Relaxed crystal structures

Ca5Pt2Sb (I4/mcm), relaxed in r2SCAN:
{"group": "I4/mcm", "cell": {"a": 7.785, "c": 14.499}, "sites": [["Ca", "4c", 0, 0, 0], ["Ca", "16l", 0.1716, 0.6716, 0.134], ["Pt", "8h", 0.3765, 0.8765, 0], ["Sb", "4a", 0, 0, 0.25]]}

Pt7SnSb2 (I4/mmm), relaxed in r2SCAN:
{"group": "I4/mmm", "cell": {"a": 3.976, "c": 22.92}, "sites": [["Pt", "2a", 0, 0, 0], ["Pt", "4d", 0, 0.5, 0.25], ["Pt", "8g", 0, 0.5, 0.09], ["Sn", "2b", 0, 0, 0.5], ["Sb", "4e", 0, 0, 0.1686]]}

Ni6PtSb (Fm-3m), relaxed in r2SCAN:
{"group": "Fm-3m", "cell": {"a": 7.328}, "sites": [["Ni", "24d", 0, 0.25, 0.25], ["Pt", "4a", 0, 0, 0], ["Sb", "4b", 0.5, 0.5, 0.5]]}

Ni6PtSb (Fm-3m), relaxed in PBEsol:
{"group": "Fm-3m", "cell": {"a": 7.267}, "sites": [["Ni", "24d", 0, 0.25, 0.25], ["Pt", "4a", 0, 0, 0], ["Sb", "4b", 0.5, 0.5, 0.5]]}

Pt7Sb3 (I4/mmm), relaxed in r2SCAN:
{"group": "I4/mmm", "cell": {"a": 3.942, "c": 23.562}, "sites": [["Pt", "2a", 0, 0, 0], ["Pt", "4d", 0, 0.5, 0.25], ["Pt", "8g", 0, 0.5, 0.092], ["Sb", "2b", 0, 0, 0.5], ["Sb", "4e", 0, 0, 0.1695]]}
